Relaxed structures from a DFT study of the bcc Mo(110) / 7 atomic planes of N-terminated rock-salt TiN(111) / bcc Mo(110) junction

They can include metastable forms and reference structures, such as a clean host or a free molecule. Learned potentials proposed many of the starting structures, and made any amorphous part.

The stack (Mo98N36Ti27), relaxed in r2SCAN under constraints:
161
Lattice="5.2111 0 0 -2.4472 13.4455 0 0 0 41" pbc="T T F"
Mo 3.786 0.672 6.5
Mo 0.936 2.017 6.5
Mo 3.297 3.361 6.5
Mo 0.446 4.706 6.5
Mo 2.807 6.05 6.5
Mo -0.043 7.395 6.5
Mo 2.318 8.74 6.5
Mo -0.533 10.084 6.5
Mo 1.828 11.429 6.5
Mo -1.022 12.773 6.5
Mo 0 0 8.73
Mo 2.361 1.345 8.73
Mo -0.489 2.689 8.73
Mo 1.871 4.034 8.73
Mo -0.979 5.378 8.73
Mo 1.382 6.723 8.73
Mo -1.468 8.067 8.73
Mo 0.893 9.412 8.73
Mo -1.958 10.756 8.73
Mo 0.403 12.101 8.73
Mo 3.809 0.654 10.945
Mo 0.945 1.999 10.944
Mo 3.288 3.353 10.945
Mo 0.432 4.707 10.946
Mo 2.792 6.057 10.954
Mo -0.059 7.406 10.956
Mo 2.307 8.751 10.957
Mo -0.531 10.093 10.961
Mo 1.841 11.429 10.962
Mo -0.999 12.765 10.955
Mo -0.434 2.671 13.14
Mo 2.447 1.331 13.164
Mo 1.854 4.03 13.168
Mo 4.145 5.384 13.177
Mo 1.278 6.73 13.17
Mo 3.66 8.07 13.176
Mo 0.848 9.4 13.199
Mo -1.951 10.739 13.215
Mo 0.46 12.087 13.213
Mo -2.361 13.432 13.193
Mo 4.199 0.808 15.474
Mo 1.694 2.3 15.515
Mo 4.419 3.835 15.508
Mo 1.895 5.366 15.513
Mo -0.664 6.876 15.499
Mo 1.948 8.361 15.481
Mo -0.698 9.833 15.476
Mo 1.841 11.299 15.472
Mo -0.83 12.772 15.465
N 0.776 0.867 16.697
N 3.443 2.41 16.693
N 0.914 3.93 16.713
N 3.59 5.422 16.737
N -1.626 11.308 16.742
N 0.946 12.797 16.722
N 1.023 6.904 16.753
N 3.64 8.368 16.759
N 1.016 9.83 16.754
Ti 2.572 0.9 17.911
Ti -0.01 2.409 17.909
Ti 2.632 3.91 17.935
Ti 2.718 12.838 17.934
Ti 0.067 5.403 17.962
Ti 2.707 6.882 17.979
Ti 0.116 8.359 17.995
Ti 2.72 9.841 17.992
Ti 0.11 11.333 17.968
N 4.317 0.902 19.109
N 1.732 2.396 19.11
N 4.372 3.89 19.129
N 1.864 11.353 19.147
N -0.744 12.85 19.124
N 1.803 5.382 19.152
N -0.773 6.875 19.173
N 1.854 8.366 19.18
N -0.742 9.858 19.17
Ti 0.845 0.891 20.366
Ti 3.466 2.387 20.369
Ti 0.894 3.884 20.377
Ti 3.538 5.384 20.389
Ti 0.967 6.882 20.398
Ti 3.592 8.378 20.402
Ti 0.994 9.872 20.398
Ti -1.61 11.359 20.385
Ti 0.996 12.843 20.371
N 2.582 0.904 21.588
N -0.004 2.395 21.592
N 2.63 3.887 21.611
N 0.06 5.38 21.634
N 2.734 9.864 21.647
N 0.128 11.362 21.625
N 2.732 12.857 21.601
N 2.701 6.874 21.655
N 0.119 8.367 21.66
Ti 4.322 0.913 22.772
Ti 1.728 2.39 22.785
Ti 4.364 3.868 22.803
Ti 1.799 5.359 22.827
Ti -0.728 9.875 22.838
Ti 1.882 11.381 22.806
Ti -0.727 12.875 22.778
Ti -0.768 6.859 22.855
Ti 1.863 8.366 22.86
N 0.8 0.907 24.009
N 3.411 2.37 24.013
N 0.84 3.848 24.027
N 1.05 9.916 24.05
N -1.587 11.409 24.028
N 0.98 12.889 24.015
N 3.511 5.339 24.05
N 0.982 6.851 24.073
N 3.658 8.396 24.073
Mo 2.494 0.912 25.289
Mo -0.113 2.392 25.273
Mo 2.533 3.9 25.255
Mo 0.002 5.425 25.261
Mo 2.722 6.968 25.251
Mo 0.23 8.462 25.287
Mo 2.831 9.946 25.304
Mo 0.163 11.421 25.297
Mo 2.7 12.886 25.292
Mo 0.816 1.227 27.59
Mo 3.202 2.565 27.599
Mo 0.343 3.911 27.594
Mo 2.642 5.263 27.595
Mo -0.287 6.623 27.629
Mo 2.037 7.966 27.611
Mo -0.819 9.309 27.581
Mo 1.567 10.654 27.558
Mo -1.235 12.002 27.553
Mo 1.178 13.343 27.566
Mo 2.173 0.543 29.813
Mo 4.54 1.888 29.815
Mo 1.689 3.237 29.816
Mo 4.049 4.586 29.824
Mo 1.195 5.94 29.825
Mo 3.539 7.295 29.826
Mo 0.673 8.642 29.827
Mo 3.032 9.977 29.817
Mo 0.19 11.313 29.809
Mo 2.563 12.648 29.809
Mo 0.737 1.226 32.041
Mo 3.098 2.571 32.041
Mo 0.248 3.915 32.041
Mo 2.609 5.26 32.041
Mo -0.241 6.604 32.041
Mo 2.119 7.949 32.041
Mo -0.731 9.293 32.041
Mo 1.63 10.638 32.041
Mo -1.22 11.982 32.041
Mo 1.14 13.327 32.041
Mo 2.163 0.554 34.271
Mo 4.523 1.898 34.271
Mo 1.673 3.243 34.271
Mo 4.034 4.587 34.271
Mo 1.184 5.932 34.271
Mo 3.544 7.277 34.271
Mo 0.694 8.621 34.271
Mo 3.055 9.966 34.271
Mo 0.205 11.31 34.271
Mo 2.566 12.655 34.271

The stack (Mo98N36Ti27), relaxed in r2SCAN under constraints:
161
Lattice="5.2111 0 0 -2.4472 13.4455 0 0 0 41" pbc="T T F"
Mo 3.786 0.672 6.5
Mo 0.936 2.017 6.5
Mo 3.297 3.361 6.5
Mo 0.446 4.706 6.5
Mo 2.807 6.05 6.5
Mo -0.043 7.395 6.5
Mo 2.318 8.74 6.5
Mo -0.533 10.084 6.5
Mo 1.828 11.429 6.5
Mo -1.022 12.773 6.5
Mo 0 0 8.73
Mo 2.361 1.345 8.73
Mo -0.489 2.689 8.73
Mo 1.871 4.034 8.73
Mo -0.979 5.378 8.73
Mo 1.382 6.723 8.73
Mo -1.468 8.067 8.73
Mo 0.893 9.412 8.73
Mo -1.958 10.756 8.73
Mo 0.403 12.101 8.73
Mo 3.772 0.673 10.945
Mo -0.509 10.065 10.945
Mo 1.84 11.409 10.942
Mo -1.03 12.764 10.944
Mo 0.921 2.023 10.954
Mo 3.281 3.373 10.956
Mo 0.435 4.718 10.957
Mo 2.807 6.06 10.961
Mo -0.031 7.396 10.962
Mo 2.341 8.732 10.956
Mo 0.463 12.082 13.139
Mo 2.277 1.349 13.177
Mo 4.618 2.698 13.171
Mo 1.786 4.04 13.176
Mo 4.185 5.37 13.196
Mo 1.385 6.707 13.214
Mo -1.414 8.053 13.214
Mo 0.979 9.398 13.196
Mo -1.868 10.742 13.167
Mo 2.751 13.439 13.166
Mo -0.002 1.305 15.511
Mo 2.645 2.815 15.501
Mo 0.05 4.308 15.484
Mo 2.623 5.789 15.48
Mo -0.042 7.26 15.476
Mo 2.504 8.735 15.468
Mo -0.128 10.213 15.474
Mo 2.572 11.698 15.513
Mo 0.081 13.224 15.506
N 1.691 1.358 16.735
N 4.332 2.847 16.746
N -0.876 5.793 16.75
N 1.701 7.274 16.743
N -0.933 8.761 16.73
N 1.662 10.266 16.708
N -0.888 11.8 16.705
N 1.787 13.314 16.72
N 1.741 4.321 16.75
Ti -1.757 10.296 17.938
Ti 0.869 11.795 17.935
Ti -1.706 13.293 17.95
Ti 3.383 1.344 17.956
Ti 0.809 2.833 17.955
Ti 3.433 4.322 17.968
Ti 0.833 5.809 17.971
Ti 3.439 7.301 17.967
Ti 0.837 8.8 17.955
N -0.084 1.337 19.141
N 2.539 2.832 19.147
N -0.031 7.307 19.15
N 2.586 8.802 19.145
N -0.003 10.298 19.139
N 2.625 11.791 19.136
N 0.049 13.286 19.139
N -0.052 4.322 19.151
N 2.564 5.814 19.152
Ti 1.651 1.33 20.381
Ti 4.273 2.821 20.381
Ti 1.675 4.325 20.385
Ti -0.921 5.825 20.388
Ti 1.702 7.316 20.388
Ti -0.885 8.81 20.386
Ti 1.746 10.302 20.386
Ti -0.839 11.789 20.383
Ti 1.792 13.283 20.382
N 3.382 1.339 21.618
N 0.787 2.832 21.618
N 3.404 4.323 21.619
N 0.814 5.815 21.624
N 3.439 7.31 21.629
N 0.86 8.807 21.631
N -1.717 10.301 21.633
N 0.909 11.794 21.628
N -1.681 13.29 21.623
Ti -0.091 1.345 22.801
Ti 2.516 2.835 22.798
Ti -0.081 4.323 22.805
Ti 2.547 5.811 22.816
Ti -0.024 7.302 22.812
Ti 2.617 8.801 22.825
Ti 0.038 10.298 22.835
Ti 2.663 11.797 22.826
Ti 0.066 13.294 22.81
N 1.638 1.369 24.024
N 4.218 2.848 24.019
N 1.609 4.319 24.02
N -0.976 5.797 24.026
N 1.673 7.287 24.038
N 1.827 13.33 24.034
N -0.867 8.779 24.055
N 1.809 10.305 24.065
N -0.759 11.832 24.055
Mo 3.373 1.379 25.292
Mo 0.712 2.854 25.289
Mo 3.297 4.336 25.281
Mo 0.713 5.836 25.263
Mo 3.368 7.346 25.261
Mo 0.85 8.883 25.259
Mo -1.637 10.393 25.265
Mo 1.031 11.875 25.302
Mo -1.619 13.353 25.299
Mo 4.706 0.552 27.554
Mo 1.909 1.896 27.56
Mo 4.317 3.229 27.581
Mo 1.5 4.562 27.597
Mo 3.871 5.906 27.599
Mo 0.986 7.257 27.591
Mo 3.267 8.616 27.616
Mo 0.357 9.968 27.627
Mo 2.697 11.307 27.595
Mo -0.142 12.651 27.568
Mo 3.312 1.204 29.809
Mo 0.475 2.542 29.812
Mo 2.845 3.885 29.815
Mo -0.003 5.232 29.815
Mo 2.357 6.581 29.82
Mo -0.495 7.933 29.827
Mo 1.856 9.288 29.827
Mo -1.014 10.641 29.83
Mo 1.338 11.981 29.824
Mo -1.507 13.314 29.813
Mo 4.746 0.534 32.042
Mo 1.895 1.879 32.042
Mo 4.256 3.223 32.042
Mo 1.406 4.568 32.042
Mo 3.767 5.913 32.042
Mo 0.916 7.257 32.042
Mo 3.277 8.602 32.042
Mo 0.427 9.946 32.042
Mo 2.788 11.291 32.042
Mo -0.062 12.635 32.042
Mo 3.32 1.207 34.273
Mo 0.47 2.551 34.273
Mo 2.831 3.896 34.273
Mo -0.019 5.24 34.273
Mo 2.342 6.585 34.273
Mo -0.509 7.929 34.273
Mo 1.852 9.274 34.273
Mo -0.998 10.619 34.273
Mo 1.363 11.963 34.273
Mo -1.488 13.308 34.273

One of the parted halves (Mo49N36Ti27), relaxed in r2SCAN with the first 20 atoms held:
112
Lattice="5.2111 0 0 -2.4472 13.4455 0 0 0 41" pbc="T T F"
Mo 3.786 0.672 6.5
Mo 0.936 2.017 6.5
Mo 3.297 3.361 6.5
Mo 0.446 4.706 6.5
Mo 2.807 6.05 6.5
Mo -0.043 7.395 6.5
Mo 2.318 8.74 6.5
Mo -0.533 10.084 6.5
Mo 1.828 11.429 6.5
Mo -1.022 12.773 6.5
Mo 0 0 8.73
Mo 2.361 1.345 8.73
Mo -0.489 2.689 8.73
Mo 1.871 4.034 8.73
Mo -0.979 5.378 8.73
Mo 1.382 6.723 8.73
Mo -1.468 8.067 8.73
Mo 0.893 9.412 8.73
Mo -1.958 10.756 8.73
Mo 0.403 12.101 8.73
Mo 3.813 0.653 10.948
Mo 0.95 1.997 10.945
Mo 3.291 3.35 10.946
Mo 0.432 4.705 10.944
Mo 2.792 6.054 10.952
Mo -0.06 7.404 10.956
Mo 2.304 8.751 10.958
Mo -0.534 10.093 10.962
Mo 1.841 11.43 10.966
Mo -0.998 12.765 10.96
Mo -0.428 2.673 13.146
Mo 2.447 1.335 13.173
Mo 1.869 4.026 13.168
Mo 4.158 5.379 13.18
Mo 1.281 6.727 13.17
Mo 3.655 8.068 13.174
Mo 0.838 9.398 13.196
Mo 3.247 10.736 13.216
Mo 0.449 12.086 13.217
Mo -2.366 13.435 13.2
Mo 4.157 0.778 15.464
Mo 1.637 2.26 15.514
Mo 4.36 3.793 15.513
Mo 1.837 5.331 15.515
Mo -0.716 6.845 15.505
Mo 1.909 8.338 15.484
Mo -0.729 9.812 15.48
Mo 1.815 11.279 15.477
Mo -0.854 12.747 15.465
N 0.733 0.827 16.709
N 3.393 2.364 16.701
N 0.859 3.892 16.716
N 3.531 5.393 16.734
N -1.663 11.288 16.749
N 0.908 12.772 16.734
N 0.971 6.882 16.751
N 3.593 8.349 16.759
N 0.975 9.812 16.757
Ti -0.058 2.372 17.939
Ti 2.578 3.874 17.946
Ti 2.532 0.867 17.954
Ti 0.008 5.374 17.969
Ti 2.65 6.86 17.987
Ti 0.064 8.341 18.001
Ti 2.672 9.822 18
Ti 0.067 11.311 17.991
Ti 2.679 12.815 17.971
N 1.693 2.369 19.148
N 4.28 0.872 19.155
N 4.328 3.862 19.156
N 1.755 5.353 19.171
N -0.825 6.846 19.188
N 1.797 8.34 19.196
N -0.798 9.831 19.194
N 1.815 11.322 19.182
N -0.784 12.818 19.168
Ti 0.81 0.853 20.416
Ti 3.446 2.35 20.416
Ti 0.87 3.853 20.425
Ti 3.499 5.354 20.436
Ti 0.915 6.849 20.441
Ti 3.539 8.339 20.443
Ti 0.944 9.829 20.447
Ti -1.658 11.319 20.438
Ti 0.951 12.809 20.424
N 2.551 0.879 21.531
N -0.035 2.369 21.53
N 2.592 3.857 21.538
N 2.694 12.83 21.543
N 0.01 5.346 21.55
N 2.638 6.84 21.565
N 0.051 8.338 21.575
N 2.669 9.836 21.573
N 0.075 11.332 21.56
Ti 4.306 0.851 23.084
Ti 1.72 2.346 23.081
Ti 4.345 3.84 23.086
Ti 1.757 5.334 23.095
Ti -0.832 6.827 23.104
Ti 1.789 8.32 23.108
Ti -0.801 9.813 23.108
Ti 1.822 11.307 23.102
Ti -0.766 12.802 23.092
N 0.824 0.866 23.834
N 3.449 2.355 23.833
N 0.864 3.845 23.838
N 3.488 5.337 23.847
N 0.964 12.819 23.842
N 0.9 6.831 23.856
N 3.523 8.328 23.86
N 0.933 9.827 23.86
N -1.657 11.324 23.852

One of the parted halves (Mo50), relaxed in r2SCAN with the first 20 atoms held:
50
Lattice="5.2111 0 0 -2.4472 13.4455 0 0 0 41" pbc="T T F"
Mo 0.737 1.226 32.041
Mo 3.098 2.571 32.041
Mo 0.248 3.915 32.041
Mo 2.609 5.26 32.041
Mo -0.241 6.604 32.041
Mo 2.119 7.949 32.041
Mo -0.731 9.293 32.041
Mo 1.63 10.638 32.041
Mo -1.22 11.982 32.041
Mo 1.14 13.327 32.041
Mo 2.163 0.554 34.271
Mo 4.523 1.898 34.271
Mo 1.673 3.243 34.271
Mo 4.034 4.587 34.271
Mo 1.184 5.932 34.271
Mo 3.544 7.277 34.271
Mo 0.694 8.621 34.271
Mo 3.055 9.966 34.271
Mo 0.205 11.31 34.271
Mo 2.566 12.655 34.271
Mo 2.161 0.554 25.445
Mo 4.522 1.901 25.445
Mo 1.672 3.243 25.445
Mo 4.033 4.59 25.445
Mo 1.182 5.932 25.445
Mo 3.542 7.277 25.445
Mo 0.692 8.621 25.445
Mo 3.053 9.966 25.445
Mo 0.203 11.311 25.445
Mo 2.564 12.656 25.445
Mo 0.736 1.226 27.568
Mo 3.097 2.571 27.568
Mo 0.247 3.916 27.568
Mo 2.608 5.26 27.568
Mo -0.242 6.605 27.568
Mo 2.118 7.95 27.568
Mo -0.732 9.294 27.568
Mo 1.629 10.638 27.568
Mo -1.221 11.983 27.568
Mo 1.139 13.328 27.568
Mo 2.162 0.554 29.81
Mo 4.523 1.899 29.81
Mo 1.673 3.243 29.81
Mo 4.033 4.588 29.81
Mo 1.183 5.932 29.81
Mo 3.544 7.277 29.81
Mo 0.694 8.622 29.81
Mo 3.054 9.966 29.81
Mo 0.204 11.311 29.81
Mo 2.565 12.655 29.81
